Relaxed surfaces of Sc5Ir4Au2Na (P4/mmm)

Miller indices refer to the conventional cell with roughly a = 3.2 Å, c = 20.8 Å. A slab's termination, or an adsorbate's site, needn't be the most stable one. Unless it was free, the lattice is the bulk crystal's, which may come from another functional.

A (217) slab (18 Au, 36 Ir, 9 Na and 45 Sc atoms), relaxed in PBEsol with the first 45 atoms held:
108
Lattice="7.0719 0 0 1.4144 23.0515 0 0 0 27.0961" pbc="T T F"
Ir 2.122 10.795 11.448
Sc 4.243 12.569 11.387
Sc 7.072 9.005 11.516
Sc 2.829 5.467 11.632
Ir 4.95 7.238 11.573
Sc 5.658 1.93 11.748
Ir 0.707 3.697 11.691
Ir 3.536 0.14 11.817
Sc 2.829 21.417 11.877
Au 7.779 19.55 11.982
Na 5.658 17.297 12.271
Au 3.536 15.044 12.559
Ir 6.365 11.402 12.725
Sc 1.414 13.176 12.664
Sc 4.243 9.612 12.793
Sc 7.072 6.075 12.909
Ir 2.122 7.845 12.851
Sc 2.829 2.538 13.026
Ir 4.95 4.305 12.968
Ir 0.707 0.747 13.094
Sc 7.072 22.025 13.155
Au 4.95 20.157 13.26
Na 2.829 17.904 13.548
Au 7.779 15.652 13.836
Sc 5.658 13.784 13.942
Ir 3.536 12.01 14.002
Ir 6.365 8.453 14.128
Sc 1.414 10.219 14.071
Ir 2.122 4.912 14.246
Sc 4.243 6.682 14.187
Sc 7.072 3.145 14.303
Ir 4.95 1.355 14.371
Sc 4.243 22.632 14.432
Au 2.122 20.765 14.537
Na 7.072 18.512 14.825
Au 4.95 16.259 15.114
Sc 2.829 14.391 15.219
Sc 5.658 10.827 15.348
Ir 7.779 12.617 15.28
Ir 3.536 9.06 15.405
Ir 6.365 5.519 15.523
Sc 1.414 7.29 15.464
Ir 2.122 1.962 15.648
Sc 4.243 3.753 15.58
Sc 7.072 0.188 15.709
Sc 5.717 10.438 7.598
Au 7.6 12.567 7.601
Sc 1.414 7.102 7.721
Ir 3.591 8.984 7.907
Ir 6.522 5.402 8.043
Na 7.166 15.385 8.258
Sc 2.728 11.196 8.71
Au 4.91 13.055 8.73
Sc 5.599 7.64 8.905
Sc 1.459 4.127 9.015
Ir 0.627 9.443 8.968
Ir 3.383 5.981 9.094
Sc 4.245 0.653 9.19
Sc 1.416 20.384 9.262
Ir 6.27 2.48 9.367
Na 4.201 16.02 9.521
Ir 3.527 21.953 9.539
Au 6.392 18.357 9.604
Au 2.127 13.762 9.948
Sc 7.059 11.875 10.121
Ir 4.946 10.18 10.203
Sc 5.582 4.794 10.333
Ir 0.701 6.579 10.327
Sc 2.818 8.347 10.26
Sc 1.336 1.264 10.394
Ir 3.468 2.973 10.427
Au 3.521 18.992 10.54
Sc 5.622 20.835 10.538
Ir 7.699 22.521 10.549
Na 1.438 16.694 10.982
Au 6.38 14.443 11.225
Au 6.351 21.37 15.871
Na 4.223 19.125 16.111
Ir 5.016 13.305 16.523
Sc 7.11 15.002 16.544
Au 2.144 16.829 16.553
Sc 5.682 7.928 16.69
Ir 0.767 9.747 16.742
Sc 2.901 11.503 16.744
Sc 1.426 4.404 16.84
Ir 3.524 6.16 16.79
Ir 6.373 2.579 16.897
Sc 4.259 0.887 16.976
Au 3.532 22.054 17.151
Au 6.325 17.464 17.5
Ir 2.123 13.883 17.559
Na 1.456 19.795 17.577
Ir 5.145 10.281 17.848
Sc 4.24 15.434 17.84
Sc 7.023 12.183 17.911
Sc 2.9 8.624 18.04
Ir 3.619 3.325 18.139
Ir 0.809 6.863 18.063
Sc 5.724 5.107 18.19
Sc 1.519 1.564 18.386
Au 7.825 22.758 18.368
Na 5.564 20.439 18.842
Ir 4.894 7.378 19.073
Ir 0.676 3.798 19.189
Sc 6.942 9.046 19.254
Sc 2.827 5.689 19.395
Au 3.724 0.208 19.5
Sc 5.611 2.327 19.499

A (218) slab (18 Au, 36 Ir, 9 Na and 45 Sc atoms), relaxed in PBEsol:
108
Lattice="7.0719 0 0 -1.4144 23.6934 0 0 0 26.0966" pbc="T T F"
Sc 5.672 10.76 7.463
Na 0.223 15.477 7.687
Sc 1.378 7.402 7.776
Ir 3.55 9.303 7.846
Au 1.74 18.219 7.854
Sc 4.213 3.871 8.134
Ir 6.335 5.728 8.213
Au 4.895 13.405 8.367
Sc -0.008 0.367 8.533
Sc 2.685 11.558 8.51
Ir 2.094 2.214 8.614
Sc 1.37 20.876 8.638
Na 4.137 16.478 8.792
Sc 5.575 8.058 8.947
Ir 0.605 9.862 8.858
Au -0.711 18.91 8.969
Ir 3.57 22.373 9.005
Ir 3.426 6.312 9.144
Sc 1.336 4.58 9.283
Ir 6.267 2.796 9.519
Au 3.61 19.513 9.549
Au 2.121 14.202 9.572
Sc 4.186 1.071 9.674
Sc -0.023 12.339 9.822
Ir 4.927 10.633 10.049
Ir 0.623 23.014 9.98
Sc 5.628 21.312 10.11
Sc 2.801 8.823 10.235
Ir 0.702 7.097 10.402
Na 1.411 17.248 10.481
Sc 5.635 5.324 10.596
Au -0.744 14.965 10.725
Ir 3.537 3.592 10.771
Sc 1.396 1.84 10.996
Sc 4.215 13.04 11.028
Ir 6.37 0.085 11.207
Ir 2.109 11.334 11.244
Sc -0.02 9.537 11.449
Au 0.71 20.173 11.427
Sc 2.83 21.939 11.357
Ir 4.942 7.802 11.649
Na 5.548 17.949 11.681
Sc 2.821 6.039 11.781
Ir 0.707 4.304 12.003
Au 3.534 15.639 11.971
Sc 5.651 2.54 12.162
Sc 1.398 13.784 12.276
Ir 3.547 0.755 12.414
Ir -0.71 12.041 12.44
Sc 0.025 22.717 12.599
Sc 4.232 10.256 12.683
Ir 2.123 8.506 12.866
Au 4.993 20.873 12.856
Sc 0 6.755 13.048
Na 2.829 18.601 13.048
Ir 4.949 5.003 13.231
Au 0.665 16.33 13.24
Sc 2.84 3.253 13.414
Sc 5.633 14.485 13.498
Ir 0.71 1.468 13.656
Ir 3.525 12.754 13.683
Sc 4.259 23.419 13.821
Sc 1.421 10.969 13.934
Ir 6.365 9.205 14.093
Au 2.123 21.563 14.126
Sc 4.251 7.47 14.315
Ir 2.13 5.707 14.448
Na 0.11 19.254 14.415
Sc 0.02 3.972 14.648
Sc 2.827 15.264 14.739
Au 4.948 17.03 14.67
Ir 4.963 2.175 14.853
Ir 0.702 13.424 14.889
Sc 2.856 0.469 15.069
Sc 5.676 11.67 15.101
Ir 3.535 9.917 15.325
Au -0.67 22.237 15.371
Sc 1.437 8.185 15.5
Na 4.246 19.955 15.615
Ir 6.37 6.413 15.694
Sc 4.271 4.686 15.862
Ir 2.145 2.876 16.048
Sc 0.029 15.89 15.987
Ir 5.034 14.188 16.116
Sc 0.023 1.17 16.275
Sc 2.886 12.438 16.422
Au 2.047 17.689 16.547
Au 3.537 23.001 16.524
Ir 0.805 10.713 16.578
Sc 5.736 8.929 16.814
Ir 3.646 7.197 16.953
Sc 1.497 5.451 17.15
Ir 2.088 14.83 17.091
Au -0.703 18.293 17.127
Ir 6.467 3.647 17.238
Na 1.521 20.725 17.304
Ir 4.978 11.295 17.482
Sc 4.288 16.327 17.459
Sc 4.387 1.951 17.587
Sc 0.008 13.142 17.564
Au 2.177 0.104 17.73
Ir 0.737 7.782 17.884
Sc 2.859 9.639 17.962
Au 3.917 18.984 18.243
Ir 3.522 4.206 18.251
Sc 5.694 6.107 18.32
Na 5.435 21.726 18.41
Sc 1.4 2.749 18.634
